Relaxed structures from a DFT study of AlMe3 adsorbed on chlorinated α-Al2O3(0001), with 5.1 terminal Cl and 5.1 bridging OH per nm²

They can include metastable forms and reference structures, such as a clean host or a free molecule. Learned potentials proposed many of the starting structures, and made any amorphous part.

A slab (Al57C3Cl14H23O84), relaxed in r2SCAN+rVV10 with the first 49 atoms held:
181
Lattice="12.5758 0 0 -6.2879 10.891 0 0 0 33" pbc="T T F"
Cl 7.958 1.451 5
Cl 3.473 2.996 5
Cl -1.035 4.543 5
Cl 7.07 6.114 5
Cl 2.557 7.667 5
Cl -1.926 9.218 5
Cl 6.163 10.778 5.001
H 1.761 1.189 6.833
H 9.84 2.751 6.829
H 5.354 4.301 6.833
H 0.86 5.86 6.831
H -3.632 7.416 6.831
H 4.453 8.972 6.831
H -0.038 10.528 6.832
Al 7.937 1.525 7.087
Al 3.446 3.079 7.087
Al -1.046 4.635 7.087
Al 7.04 6.192 7.087
Al 2.547 7.748 7.087
Al -1.944 9.303 7.087
Al 6.141 10.86 7.087
O 1.212 1.088 7.631
O 9.296 2.645 7.631
O 4.805 4.2 7.631
O 0.312 5.756 7.629
O -4.177 7.312 7.631
O 3.905 8.868 7.629
O -0.585 10.424 7.63
O 10.987 0.624 7.8
O 3.785 1.535 7.829
O 6.496 2.179 7.801
O -0.706 3.09 7.828
O 2.005 3.735 7.8
O 7.378 4.646 7.828
O -2.487 5.291 7.801
O 2.886 6.202 7.827
O 5.598 6.847 7.8
O -1.605 7.758 7.828
O 1.106 8.403 7.801
O 6.479 9.314 7.828
O -3.385 9.959 7.801
O 1.988 10.87 7.827
Al 5.338 1.126 8.641
Al 0.847 2.682 8.64
Al 8.931 4.238 8.641
Al 4.44 5.794 8.639
Al -0.051 7.349 8.64
Al -4.543 8.906 8.641
Al 3.542 10.462 8.64
Al 2.735 0.52 8.987
Al 10.819 2.076 8.986
Al 6.328 3.632 8.987
Al 1.837 5.187 8.986
Al -2.655 6.744 8.986
Al 5.429 8.3 8.986
Al 0.938 9.856 8.986
O 4.308 0.079 9.88
O 6.746 0.546 9.912
O 9.61 0.965 9.922
O -0.183 1.635 9.879
O 2.255 2.102 9.913
O 5.119 2.52 9.924
O 7.901 3.19 9.881
O 10.339 3.658 9.913
O 0.627 4.076 9.923
O 3.41 4.745 9.879
O 5.849 5.213 9.913
O 8.711 5.632 9.924
O -1.083 6.302 9.88
O 1.356 6.768 9.91
O 4.22 7.187 9.921
O 7.003 7.857 9.88
O -3.135 8.326 9.914
O -0.273 8.743 9.923
O 2.511 9.414 9.877
O 4.95 9.881 9.911
O -4.763 10.299 9.924
Al 12.562 0.004 10.736
Al 8.071 1.558 10.738
Al 3.58 3.115 10.737
Al -0.911 4.67 10.737
Al 7.173 6.227 10.737
Al 2.681 7.782 10.733
Al -1.81 9.339 10.738
Al 5.409 1.03 11.246
Al 0.916 2.585 11.244
Al 9.001 4.141 11.246
Al 4.511 5.697 11.244
Al 0.016 7.253 11.243
Al -4.474 8.809 11.245
Al 3.612 10.363 11.245
O 8.361 0.07 12.056
O 11.223 0.487 12.066
O 1.087 0.955 12.101
O 3.868 1.624 12.06
O 6.733 2.043 12.07
O 9.173 2.51 12.105
O -0.623 3.182 12.057
O 2.242 3.599 12.069
O 4.681 4.066 12.104
O 7.463 4.735 12.061
O -2.25 5.157 12.073
O 0.188 5.623 12.103
O 2.97 6.29 12.055
O 5.835 6.711 12.07
O 8.274 7.178 12.105
O -1.523 7.847 12.061
O 1.341 8.265 12.062
O 3.783 8.731 12.097
O 6.563 9.403 12.058
O -3.148 9.824 12.072
O -0.709 10.29 12.104
Al 2.656 0.514 12.999
Al 10.745 2.066 13.001
Al 6.254 3.622 13.002
Al 1.761 5.181 12.997
Al -2.731 6.738 13.003
Al 5.352 8.295 13.003
Al 0.868 9.845 12.999
Al 8.148 1.459 13.339
Al 3.649 3.019 13.337
Al -0.841 4.576 13.338
Al 7.242 6.13 13.336
Al 2.75 7.688 13.329
Al -1.742 9.245 13.338
Al 6.339 10.796 13.336
O 6.986 0.41 14.181
O 9.697 1.05 14.166
O 2.492 1.969 14.184
O 5.2 2.605 14.157
O -1.997 3.525 14.184
O 0.712 4.163 14.155
O 6.085 5.079 14.185
O 8.795 5.718 14.16
O 1.595 6.634 14.177
O 4.3 7.275 14.152
O -2.899 8.194 14.188
O -0.19 8.829 14.153
O 5.185 9.748 14.185
O -4.681 10.388 14.154
O -0.311 1.505 14.339
O 2.376 9.278 14.33
O 7.773 3.054 14.355
O 3.285 4.611 14.36
O -1.203 6.168 14.369
O 6.875 7.72 14.352
O -2.104 10.836 14.365
Al 5.547 1.063 14.897
Al 1.048 2.618 14.897
Al 9.133 4.171 14.896
Al 4.642 5.734 14.895
Al 0.158 7.29 14.896
Al -4.346 8.844 14.898
Al 3.741 10.393 14.94
H 11.706 1.413 15.129
H 1.824 9.166 15.123
H 7.232 2.945 15.157
H 2.732 4.509 15.154
H -1.756 6.061 15.162
H 6.339 7.608 15.157
H -2.657 10.732 15.159
C 3.667 10.382 16.877
Cl 5.6 1.157 16.986
Cl 0.987 2.665 16.983
Cl 9.119 4.219 16.987
Cl 4.635 5.854 16.983
Cl 0.215 7.423 16.984
Cl -4.408 8.921 16.985
H 3.907 9.378 17.244
H 2.673 10.679 17.229
H 10.692 0.198 17.279
H 8.791 1.649 19.247
H 2.805 8.047 19.365
H 7.68 0.305 19.546
H 4.569 7.941 19.457
Cl 12.07 0.321 19.721
Al 3.821 10.385 19.671
C 8.635 0.746 19.843
C 3.693 8.456 19.857
H 8.524 1.075 20.881
H 3.621 8.178 20.914

A slab (Al57C3Cl14H23O84), relaxed in r2SCAN+rVV10 with the first 49 atoms held:
181
Lattice="12.5758 0 0 -6.2879 10.891 0 0 0 33" pbc="T T F"
Cl 7.958 1.451 5
Cl 3.473 2.996 5
Cl -1.035 4.543 5
Cl 7.07 6.114 5
Cl 2.557 7.667 5
Cl -1.926 9.218 5
Cl 6.163 10.778 5.001
H 1.761 1.189 6.833
H 9.84 2.751 6.829
H 5.354 4.301 6.833
H 0.86 5.86 6.831
H -3.632 7.416 6.831
H 4.453 8.972 6.831
H -0.038 10.528 6.832
Al 7.937 1.525 7.087
Al 3.446 3.079 7.087
Al -1.046 4.635 7.087
Al 7.04 6.192 7.087
Al 2.547 7.748 7.087
Al -1.944 9.303 7.087
Al 6.141 10.86 7.087
O 1.212 1.088 7.631
O 9.296 2.645 7.631
O 4.805 4.2 7.631
O 0.312 5.756 7.629
O -4.177 7.312 7.631
O 3.905 8.868 7.629
O -0.585 10.424 7.63
O 10.987 0.624 7.8
O 3.785 1.535 7.829
O 6.496 2.179 7.801
O -0.706 3.09 7.828
O 2.005 3.735 7.8
O 7.378 4.646 7.828
O -2.487 5.291 7.801
O 2.886 6.202 7.827
O 5.598 6.847 7.8
O -1.605 7.758 7.828
O 1.106 8.403 7.801
O 6.479 9.314 7.828
O -3.385 9.959 7.801
O 1.988 10.87 7.827
Al 5.338 1.126 8.641
Al 0.847 2.682 8.64
Al 8.931 4.238 8.641
Al 4.44 5.794 8.639
Al -0.051 7.349 8.64
Al -4.543 8.906 8.641
Al 3.542 10.462 8.64
Al 2.735 0.519 8.989
Al 10.821 2.076 8.986
Al 6.327 3.632 8.985
Al 1.835 5.188 8.985
Al -2.656 6.746 8.986
Al 5.429 8.3 8.985
Al 0.937 9.855 8.986
O 4.306 0.079 9.886
O 6.745 0.547 9.912
O 9.612 0.965 9.921
O -0.181 1.631 9.884
O 2.256 2.099 9.916
O 5.117 2.518 9.927
O 7.899 3.189 9.88
O 10.339 3.658 9.91
O 0.627 4.075 9.919
O 3.409 4.745 9.878
O 5.847 5.211 9.907
O 8.71 5.632 9.92
O -1.085 6.305 9.879
O 1.355 6.77 9.907
O 4.219 7.188 9.917
O 7.003 7.86 9.878
O -3.133 8.33 9.918
O -0.274 8.744 9.925
O 2.512 9.414 9.877
O 4.952 9.882 9.913
O -4.76 10.3 9.929
Al 12.565 -0.001 10.746
Al 8.071 1.557 10.73
Al 3.577 3.116 10.736
Al -0.911 4.672 10.732
Al 7.17 6.23 10.728
Al 2.681 7.781 10.731
Al -1.809 9.34 10.751
Al 5.402 1.031 11.246
Al 0.917 2.58 11.248
Al 9.001 4.144 11.242
Al 4.508 5.696 11.239
Al 0.013 7.256 11.244
Al 3.616 10.362 11.243
Al -4.468 8.812 11.252
O 8.364 0.07 12.049
O 2.969 6.293 12.049
O 11.226 0.488 12.073
O 1.093 0.952 12.126
O 3.866 1.622 12.076
O 6.728 2.045 12.075
O 9.174 2.511 12.098
O -0.624 3.18 12.053
O 2.24 3.599 12.066
O 4.679 4.066 12.103
O 7.46 4.733 12.056
O -2.253 5.157 12.066
O 0.186 5.624 12.089
O 5.831 6.705 12.051
O 8.283 7.177 12.096
O -1.523 7.856 12.07
O 1.343 8.267 12.059
O 3.786 8.732 12.101
O 6.567 9.41 12.062
O -3.15 9.826 12.097
O -0.709 10.291 12.104
Al 2.661 0.51 13.039
Al 10.75 2.071 12.994
Al 6.25 3.63 13.002
Al 1.754 5.191 12.993
Al -2.725 6.743 13.012
Al 5.36 8.286 13.004
Al 0.866 9.838 12.985
Al 8.152 1.466 13.321
Al 3.631 3.026 13.333
Al -0.848 4.586 13.326
Al 7.24 6.13 13.316
Al 2.746 7.684 13.33
Al -1.734 9.249 13.364
Al -6.227 10.794 13.353
O 0.704 4.172 14.134
O 6.999 0.406 14.161
O 9.696 1.056 14.158
O 2.48 1.981 14.205
O 5.184 2.624 14.171
O -1.999 3.526 14.176
O 6.083 5.087 14.183
O 8.786 5.725 14.155
O 1.587 6.64 14.175
O 4.294 7.274 14.156
O -2.895 8.205 14.22
O -0.176 8.834 14.166
O 5.182 9.751 14.191
O -4.682 10.375 14.206
O 7.776 3.057 14.348
O 3.274 4.618 14.338
O -1.219 6.174 14.331
O 6.848 7.73 14.254
O 2.384 9.283 14.332
O -0.309 1.502 14.366
O -2.07 10.854 14.386
Al 5.572 1.081 14.848
Al 1.032 2.643 14.903
Al 9.134 4.18 14.885
Al 4.634 5.731 14.89
Al -4.367 8.809 14.923
Al 3.735 10.396 14.89
Al 0.155 7.286 14.956
H 2.726 4.527 15.137
H -1.76 6.061 15.131
H 6.383 7.604 15.105
H 1.816 9.183 15.114
H 11.7 1.415 15.151
H 7.261 2.927 15.166
H -2.593 10.786 15.237
Cl 6.273 1.464 16.894
C 0.088 7.295 16.886
Cl 7.772 8.306 16.931
Cl 0.874 2.905 16.979
Cl 9.142 4.245 16.979
Cl 4.526 5.728 16.983
Cl 3.64 10.444 16.984
Cl 3.131 0.246 17.106
H 0.267 6.3 17.306
H -0.879 7.64 17.269
H 0.846 7.95 17.33
Al 4.597 0.947 18.61
H 3.687 3.335 18.561
H -0.498 9.582 18.843
C 4.094 2.671 19.326
C -0.813 10.375 19.525
H 4.942 3.182 19.791
H 3.325 2.557 20.096
H 0.075 10.715 20.066
H -1.481 9.917 20.261
